Relaxed crystal structures

HfFe6Ge4Si2 (P6/mmm), relaxed in r2SCAN:
{"group": "P6/mmm", "cell": {"a": 5.003, "c": 8.005}, "sites": [["Hf", "1a", 0, 0, 0], ["Fe", "6i", 0.5, 0, 0.2436], ["Ge", "2d", "1/3", "2/3", 0.5], ["Ge", "2e", 0, 0, 0.3393], ["Si", "2c", "1/3", "2/3", 0]]}
